Relaxed structures: amorphous Al38Hf33Si29 oxynitride with 32% N

A learned potential made each cell by melting and quenching, and DFT then relaxed it at 0 K.

A cell of the glass, with its volume free (Al15Hf13N19O42Si11), relaxed in r2SCAN+rVV10:
100
Lattice="10.7879 0 0 0 10.7879 0 0 0 10.7879" pbc="T T T"
Hf 5.528 1.574 0.055
Al 1.259 2.007 0.213
O 7.671 7.903 0.15
Si 8.738 9.169 0.287
O 10.261 1.724 0.359
O 3.55 6.015 0.694
N 1.899 7.956 0.736
Al 8.852 2.623 0.922
N 10.236 8.576 0.92
N 4.811 3.244 1.001
O 3.967 10.675 0.962
Al 6.188 7.62 1.145
Hf 2.063 9.997 1.164
O 6.336 5.903 1.359
O 8.897 4.212 1.55
O 6.051 0.494 1.805
N 8.511 10.079 1.799
N 1.987 2.069 1.871
O 5.925 8.808 2.337
Si 4.733 9.933 2.278
O 3.39 8.825 2.403
Si 10.031 9.517 2.387
O 0.496 10.685 2.435
O 8.262 1.835 2.52
Hf 2.769 6.858 2.478
Si 7.479 0.408 2.564
Hf 3.653 3.225 2.591
Hf 7.883 5.331 2.712
Si 0.963 1.525 3.082
N 3.526 5.101 3.319
O 10.53 2.442 3.497
O 5 2.438 3.783
N 4.385 10.535 3.83
O 1.194 7.069 3.86
O 10.001 8.945 3.861
O 6.368 6.097 3.952
O 9.077 6.275 4.023
O 6.934 0.416 4.145
Al 8.906 2.551 4.131
O 7.91 4.009 4.237
Si 5.327 0.991 4.348
O 1.856 1.134 4.363
Al 4.72 5.878 4.458
O 3.728 7.4 4.487
Al 10.299 7.375 4.577
Al 4.19 9.101 4.936
Al 2.048 7.561 5.392
O 2.537 9.257 5.648
N 8.754 1.628 5.671
Hf 7.465 5.683 5.667
O 5.552 8.884 5.931
O 5.453 1.147 5.962
Hf 1.592 0.232 6.068
O 5.286 5.645 6.146
Al 7.242 0.789 6.209
N 8.126 7.548 6.318
N 0.253 7.581 6.317
O 0.46 2.095 6.618
Si 6.835 8.583 6.848
Si 9.819 1.318 6.906
O 2.568 6.578 6.865
O 10.534 10.481 6.871
O 7.773 4.395 7.1
N 7.764 10.033 7.102
N 3.405 3.705 7.19
Al 3.978 5.411 7.306
N 2.807 0.938 7.414
Hf 9.492 8.665 7.473
Si 1.034 6.742 7.623
Hf 4.581 2.108 7.686
Hf 1.539 3.339 7.829
O 6.775 1.609 7.883
N 0.514 5.188 8.061
N 6.402 8.004 8.379
N 9.277 1.498 8.491
Al 7.775 0.223 8.742
Hf 7.638 3.374 8.773
O 9.195 6.793 8.828
Al 2.837 0.086 9.035
O 4.083 5.833 9.006
N 1.109 7.74 9.038
O 3.679 9.289 9.068
O 5.52 3.279 9.228
Si 10.143 5.435 9.313
Al 7.473 6.892 9.306
Al 5.45 9.148 9.406
O 4.121 1.207 9.488
O 9.337 4.101 9.612
N 9.119 9.858 9.583
O 1.67 3.043 9.714
O 6.92 5.289 9.659
Al 10.286 0.542 9.753
O 6.388 10.559 9.834
Hf 3.187 7.404 9.928
N 1.376 0.199 10.21
Hf 5.143 4.893 10.643
O 7.502 2.191 10.654
O 10.743 6.037 10.739
Si 0.478 7.589 10.685
O 5.012 8.017 10.716

A cell of the glass, with its volume free (Al14Hf13N20O41Si12), relaxed in r2SCAN+rVV10:
100
Lattice="10.5985 0 0 0 10.5985 0 0 0 10.5985" pbc="T T T"
O 7.676 10.1 0.022
O 10.223 0.527 0.086
O 5.322 4.688 0.213
O 0.438 5.45 0.191
O 4.803 7.831 0.199
Al 9.387 9.54 0.25
Si 6.914 4.33 0.525
N 8.207 5.512 0.49
O 2.38 10.422 0.728
Al 2.001 1.49 0.826
O 2.833 5.891 0.866
O 5.702 1.091 1.183
O 8.835 2.318 1.318
O 3.462 2.389 1.321
O 9.819 8.162 1.294
Si 9.88 1.126 1.546
Si 1.385 5.565 1.578
Si 5.142 7.589 1.71
Hf 8.195 7.036 2.029
Hf 7.006 10.425 1.958
O 0.68 1.743 2.11
O 6.936 3.828 2.096
Hf 3.914 4.386 2.117
N 6.635 8.332 2.086
O 9.14 10.414 2.122
Al 2.756 9.679 2.233
Si 4.565 1.518 2.261
O 5.444 6.078 2.347
N 1.839 4.274 2.529
O 0.782 6.724 2.518
O 3.837 8.184 2.548
Si 8.023 2.763 2.69
Si 0.194 8.221 2.771
N 4.056 0.15 3.068
N 1.243 9.424 3.247
N 7.316 1.4 3.338
O 4.781 2.795 3.294
Al 0.633 3.169 3.29
N 9.311 3.344 3.674
N 8.011 6.167 3.856
N 9.659 8.232 4.022
Al 6.167 5.851 4.075
O 4.328 4.965 4.19
Hf 4.754 9.236 4.213
N 6.719 9.647 4.568
Si 7.42 0.578 4.823
N 0.858 2.383 4.874
Al 8.609 4.598 4.861
O 6.789 4.355 4.999
Si 8.995 7.055 5.025
Hf 0.152 9.814 5.117
Al 9.675 2.181 5.192
O 2.593 6.741 5.241
N 5.313 7.172 5.203
N 9.07 0.485 5.358
Hf 5.159 3.217 5.443
Si 4.016 6.065 5.444
N 10.054 5.763 5.578
O 6.322 1.471 5.736
O 3.528 2.073 5.897
Si 1.914 1.87 6.026
O 4.43 9.847 6.031
O 1.737 0.227 6.128
Al 1.09 6.755 6.099
O 8.92 3.364 6.346
N 8.158 7.548 6.405
Hf 6.454 8.564 6.431
O 4.381 4.903 6.582
N 0.585 8.469 6.682
O 1.347 2.783 7.349
Hf 10.51 4.547 7.342
Hf 4.894 0.711 7.37
N 1.472 5.719 7.58
N 5.568 2.773 7.709
O 6.644 10.251 7.741
Al 7.833 6.597 7.983
Hf 2.037 9.809 8.02
Hf 7.66 2.977 8.139
O 7.038 5.036 8.069
Al 10.418 7.902 8.322
O 3.218 1.127 8.402
O 6.496 7.713 8.404
O 0.632 0.38 8.469
O 4.09 9.401 8.465
O 8.687 1.26 8.561
Hf 5.043 4.577 8.605
N 9.53 6.272 8.646
O 4.105 6.53 8.638
Al 2.409 2.628 8.774
Al 7.976 10.28 8.863
N 9.692 3.662 9.105
Al 4.915 8.026 9.124
O 9.284 9.047 9.104
O 3.147 4.139 9.185
O 1.43 8.063 9.195
Al 10.346 1.722 9.254
Hf 2.295 6.161 9.331
O 7.119 3.175 10.023
Si 9.542 5.162 9.984
O 1.3 2.351 10.088

A cell of the glass, with its volume free (Al16Hf13N20O42Si11), relaxed in r2SCAN+rVV10:
102
Lattice="10.6631 0 0 0 10.6631 0 0 0 10.6631" pbc="T T T"
Al 0.76 0.496 0.118
Hf 6.242 3.771 0.142
O 7.405 10.495 0.15
Al 8.475 6.79 0.596
Hf 2.669 7.023 0.578
N 7.725 2.392 0.805
N 0.192 3.112 1.081
O 7.154 7.866 1.091
O 9.959 8.103 1.067
O 5.097 2.012 1.238
O 5.068 10.207 1.152
O 2.825 3.807 1.434
O 1.149 5.763 1.38
O 1.899 0.341 1.5
Al 9.275 2.402 1.807
Hf 6.649 0.805 1.858
Si 1.276 4.192 1.889
O 5.658 4.57 1.919
O 1.799 8.214 1.93
O 9.145 5.879 1.988
O 3.931 6.855 2.325
O 9.115 0.784 2.743
Hf 0.16 7.177 2.718
Al 7.574 8.352 2.712
Hf 4.113 2.999 2.752
Si 2.227 0.216 3.202
O 6.755 9.842 3.19
O 8.869 3.126 3.367
Al 2.972 8.025 3.435
Hf 5.335 5.925 3.47
N 9.242 8.456 3.548
N 3.543 9.845 3.502
N 2.597 1.869 3.644
N 1.047 4.249 3.572
Hf 8.459 5.036 3.648
O 5.885 1.991 3.675
Al 9.878 10.134 3.733
N 7.189 6.889 3.828
O 4.169 4.369 4.208
N 0.947 10.317 4.161
N 1.551 7.218 4.314
Si 1.398 2.808 4.454
O 6.685 4.425 4.499
Hf 5.207 9.521 4.526
Al 9.058 1.774 4.631
N 9.673 6.106 4.85
Si 8.585 7.463 4.825
N 4.518 7.595 4.798
O 0.05 2.109 4.946
Si 6.417 2.873 4.988
Hf 1.081 5.598 5.262
O 9.036 10.645 5.252
O 7.735 2.267 5.624
O 2.042 3.458 5.843
Al 3.725 4.027 5.984
O 3.145 5.716 6.022
Al 1.089 10.402 6.008
O 5.253 2.955 6.139
N 8.003 8.245 6.227
Si 4.225 6.889 6.284
O 5.3 10.297 6.262
Si 8.887 9.676 6.645
O 2.555 9.714 6.855
O 5.579 6.271 6.97
N 10.58 9.276 7.038
O 0.787 1.035 7.262
O 0.908 6.159 7.305
Al 7.173 7.047 7.379
O 3.634 1.484 7.516
Al 4.094 10.42 7.489
O 8.059 5.583 7.689
O 3.649 7.544 7.71
Hf 1.536 8.062 7.704
O 3.906 4.029 7.786
Al 5.024 2.577 7.941
N 8.475 0.017 7.954
Al 2.035 1.816 8.18
Al 10.305 0.145 8.358
Al 1.044 5.144 8.724
O 6.394 7.704 8.834
O 6.565 2.58 8.882
Al 4.874 6.713 8.909
N 1.709 3.375 9.108
Si 8.798 5.569 9.104
N 4.81 10.39 9.195
N 10.093 4.519 9.285
Si 3.412 4.141 9.376
Hf 7.996 1.251 9.508
O 2.1 0.707 9.637
O 2.566 5.572 9.635
N 9.221 7.161 9.574
N 10.141 1.582 9.737
O 4.911 5.083 9.738
N 1.357 7.832 9.689
O 4.223 2.722 9.818
Si 0.133 3.153 10.001
O 10.462 9.848 9.962
Si 10.432 8.189 10.167
Hf 5.932 9.061 10.32
O 7.683 5.262 10.379
O 4.359 7.683 10.356
Hf 3.883 0.748 10.65

A cell of the glass, with its volume free (Al15Hf13N19O42Si11), relaxed in r2SCAN+rVV10:
100
Lattice="10.5962 0 0 0 10.5962 0 0 0 10.5962" pbc="T T T"
Si 8.26 4.856 0.179
O 9.853 5.178 0.515
Si 5.223 7.251 0.546
Al 0.719 1.117 0.641
Si 8.296 10.226 0.641
N 1.077 8.226 0.672
Al 5.036 1.417 0.823
O 3.707 7.807 0.801
N 0.84 2.894 1.049
N 9.725 0.406 1.085
O 1.987 5.312 1.087
Al 5.923 3.73 1.405
Al 2.238 6.988 1.45
Al 2.644 3.62 1.483
O 3.512 1.887 1.745
N 7.378 4.883 1.667
N 1.776 10.548 1.752
O 4.349 4.401 1.861
O 6.012 7.149 1.95
Al 0.166 9.541 2
O 7.497 9.797 2.046
Hf 9.696 3.359 2.139
O 5.998 2.137 2.26
O 9.704 7.947 2.316
Si 3.01 0.587 2.688
Si 6.845 6.074 2.882
O 10.074 4.931 3.085
O 2.357 7.389 3.123
O 4.185 10.155 3.143
O 2.377 3.831 3.329
O 8.392 2.358 3.361
Al 9.779 6.551 3.472
Al 4.032 4.607 3.588
Hf 8.239 9.078 3.67
N 10.101 10.184 3.693
O 0.179 2.462 3.82
O 5.766 5.357 3.894
N 7.973 6.845 3.911
O 2.558 1.317 4.13
Hf 6.521 2.045 4.222
Al 9.505 1.287 4.326
Si 1.681 2.736 4.312
O 4.643 3.259 4.648
Al 4.942 9.61 4.645
O 0.243 6.897 4.795
O 7.929 0.65 5.043
O 3.5 5.685 4.958
Hf 2.264 7.366 5.021
N 6.614 8.868 5.097
Si 0.027 9.845 5.265
N 5.301 0.711 5.434
O 7.005 3.404 5.701
Al 7.381 7.242 5.679
O 9.423 8.798 5.737
O 1.415 9.186 5.674
O 3.849 8.674 5.754
O 10.521 0.783 5.919
O 1.978 2.967 5.879
Hf 3.788 1.946 6.079
Hf 5.002 5.019 6.092
Al 10.247 7.302 6.471
O 8.752 6.388 6.674
Hf 6.895 10.29 6.664
N 6.235 6.492 6.941
O 1.387 6.724 6.875
O 2.715 0.61 7.228
Si 6.631 2.998 7.218
N 4.92 3.206 7.345
Al 3.504 9.611 7.291
O 3.904 5.644 7.694
O 7.902 9.019 7.801
Hf 0.754 1.217 7.865
O 7.166 1.615 7.871
Al 7.682 5.793 7.933
N 5.27 9.67 7.994
O 7.283 4.108 8.195
Si 1.433 7.419 8.347
N 10.43 8.092 8.341
O 9.73 0.209 8.395
Hf 4.894 7.33 8.357
O 0.436 3.003 8.546
N 2.838 8.38 8.574
Si 9.237 9.284 8.696
Hf 4.497 4.212 9.238
O 1.08 6.179 9.372
O 8.135 6.02 9.628
O 1.46 0.494 9.686
Al 7.251 2.1 9.705
Si 5.692 9.988 9.678
Hf 0.941 4.237 10.039
N 5.161 6.014 9.984
O 2.87 3.584 10.07
O 5.9 8.364 10.1
N 7.032 0.367 10.277
N 8.839 8.883 10.304
N 5.67 2.89 10.359
O 8.426 3.222 10.521
Hf 10.083 7.304 10.516
Hf 2.588 9.565 10.532
N 4.38 10.559 10.563

A cell of the glass, with its volume free (Al14Hf13N20O41Si12), relaxed in r2SCAN+rVV10:
100
Lattice="10.5248 0 0 0 10.5248 0 0 0 10.5248" pbc="T T T"
O 7.574 5.044 0.048
Hf 5.83 0.603 0.153
Si 1.003 6.061 0.199
O 4.183 9.89 0.186
O 2.408 5.151 0.271
N 10.235 4.913 0.397
O 2.596 2.64 0.472
Al 7.283 8.38 0.578
Hf 0.666 3.057 0.728
O 8.635 7.295 0.87
N 10.124 1.451 1.255
N 6.878 1.882 1.251
Al 3.958 5.557 1.374
O 1.947 0.245 1.54
N 1.124 7.131 1.522
Hf 2.761 8.804 1.453
N 4.264 7.397 1.564
Hf 8.387 0.548 1.674
Al 8.196 5.825 1.842
Al 9.96 7.838 1.952
O 4.962 4.242 2.127
Si 0.451 0.299 2.178
Al 6.487 3.338 2.205
N 6.662 9.045 2.261
N 9.911 9.549 2.35
O 0.833 3.567 2.64
O 6.616 6.471 2.636
Si 5.544 7.747 2.625
O 7.75 4.418 2.841
O 3.035 5.379 3.059
Al 1.637 6.415 3.173
O 9.385 6.599 3.157
O 3.698 9.941 3.186
O 2.178 8.074 3.56
O 0.581 1.02 3.7
N 2.982 2.29 3.669
N 8.16 0.907 3.772
Si 1.335 2.559 3.791
O 5.923 2.674 3.789
Hf 4.168 3.914 4.085
Si 3.493 8.698 4.246
Al 7.131 5.684 4.258
N 4.967 7.898 4.255
Hf 7.334 9.368 4.287
Si 6.8 1.556 4.599
Hf 3.859 0.858 4.764
O 0.815 6.094 4.761
N 5.91 0.171 4.988
Al 9.438 6.583 5.015
O 5.575 5.276 5.103
N 7.644 7.423 5.149
O 0.506 2.889 5.17
Hf 9.561 1.317 5.282
O 8.483 5.038 5.384
O 2.697 4.231 5.521
O 3.152 9.513 5.643
O 9.299 9.863 5.57
Al 4.851 6.807 5.722
O 7.712 2.308 5.764
O 4.582 2.366 5.876
Si 1.972 5.618 5.861
O 3.113 6.733 6.001
O 1.945 1.052 6.217
O 9.814 7.254 6.699
Hf 7.945 3.974 7.022
Al 7.279 7.382 6.986
Si 2.311 10.162 6.982
O 5.509 7.833 7.051
Al 9.752 9.173 7.149
O 9.728 2.719 7.215
Hf 1.615 2.943 7.165
O 1.099 5.111 7.158
N 1.074 9.159 7.531
Hf 4.95 1.956 7.805
O 6.946 5.817 7.83
Al 10.447 6.172 7.916
O 8.083 8.684 7.929
N 3.501 0.047 8.111
O 6.492 3.19 8.05
N 9.181 0.344 8.155
N 3.289 3.229 8.173
O 9.22 5.012 8.412
N 6.153 0.151 8.551
Si 9.832 1.807 8.63
Hf 4.822 8.899 8.66
O 3.201 7.805 8.755
Si 7.775 10.155 8.751
Si 1.652 8.3 8.906
N 0.943 1.92 9.028
N 0.693 6.964 9.312
Al 6.243 5.805 9.508
O 9.005 2.831 9.706
O 4.583 1.969 9.92
Al 3.619 3.701 9.902
Si 8.97 4.459 9.932
O 6.192 7.596 9.876
Hf 2.611 0.838 9.961
O 4.808 5.034 10.182
O 1.714 9.346 10.168
N 7.741 10.002 10.454

A cell of the glass, with its volume free (Al15Hf12N19O40Si11), relaxed in r2SCAN+rVV10:
97
Lattice="10.4756 0 0 0 10.4756 0 0 0 10.4756" pbc="T T T"
O 7.099 4.578 0.006
O 2.759 7.281 -0.001
O 4.722 3.199 0.057
O 9.648 5.219 0.053
O 8.602 2.621 0.195
Si 10.204 1.89 0.448
O 0.112 7.94 0.368
O 10.146 0.327 0.859
O 4.498 5.44 0.976
O 6.133 9.194 1.001
Hf 6.631 2.937 1.179
Hf 6.099 7.103 1.175
O 3.648 1.226 1.288
Si 1.501 4.1 1.371
Al 0.302 9.312 1.5
N 0.323 2.918 1.633
Hf 9.867 6.496 1.597
Hf 4.177 9.59 1.728
Al 2.584 7.214 1.757
O 7.981 7.311 1.919
N 1.309 5.673 2.094
N 2.06 9.083 2.112
O 2.931 3.714 2.28
N 4.448 7.572 2.346
O 6.416 5.211 2.509
Si 3.619 2.211 2.613
Al 4.67 4.718 2.691
N 7.717 2.342 2.829
N 5.187 2.85 2.881
N 10.192 8.276 3.033
O 8.988 4.926 3.107
Hf 9.704 2.825 3.476
Al 8.412 8.07 3.592
O 4.499 10.191 3.552
Si 1.304 8.615 3.718
O 2.818 1.684 3.848
Si 7.507 5.218 3.792
O 10.115 1.013 4.045
Si 6.513 2.481 4.002
O 7.552 9.485 4.02
Hf 1.945 5.299 4.14
N 2.27 7.294 4.077
O 1.017 3.455 4.236
Al 4.114 7.266 4.187
N 4.089 5.345 4.327
Al 3.145 0.173 4.603
N 7.521 6.709 4.556
N 6.825 3.982 4.92
N 1.551 9.806 4.901
O 6.171 1.306 5.126
O 4.927 8.302 5.32
Si 0.341 0.423 5.375
Hf 6.321 9.617 5.461
O 9.329 3.172 5.744
Al 5.136 4.616 5.682
O 0.66 5.289 5.683
O 9.932 7.72 5.915
Al 0.578 3.453 5.981
O 3.68 0.685 6.233
O 1.153 1.63 6.278
O 4.352 3.13 6.303
Si 7.279 6.71 6.259
N 9.638 10.389 6.486
Al 5.369 1.671 6.74
Al 7.956 3.805 6.666
O 8.474 5.631 6.848
N 5.838 5.924 6.776
Al 10.236 6.243 6.796
N 7.479 8.354 6.829
Al 2.841 2.272 6.934
Si 9.164 8.786 6.854
O 1.826 3.67 7.285
O 6.766 2.535 7.43
O 5.669 10.46 7.566
N 3.3 8.019 7.829
Hf 3.486 9.975 8.005
N 0.766 6.146 8.291
Hf 4.767 6.776 8.266
O 9.894 8.622 8.35
Hf 10.196 0.228 8.459
O 3.615 1.725 8.47
O 8.599 3.583 8.457
Al 1.837 4.776 8.625
O 3.807 5.091 8.773
O 1.638 9.966 8.788
Al 7.606 1.934 8.892
N 8.221 0.23 9.018
Hf 1.415 7.837 9.103
O 0.248 1.965 9.403
Hf 6.512 9.716 9.453
O 6.083 7.547 9.59
Si 8.585 4.213 9.947
O 4.374 10.144 9.887
Al 4.351 1.513 10.068
O 6.252 1.443 10.152
N 2.151 4.144 10.313
Si 3.791 4.496 10.315
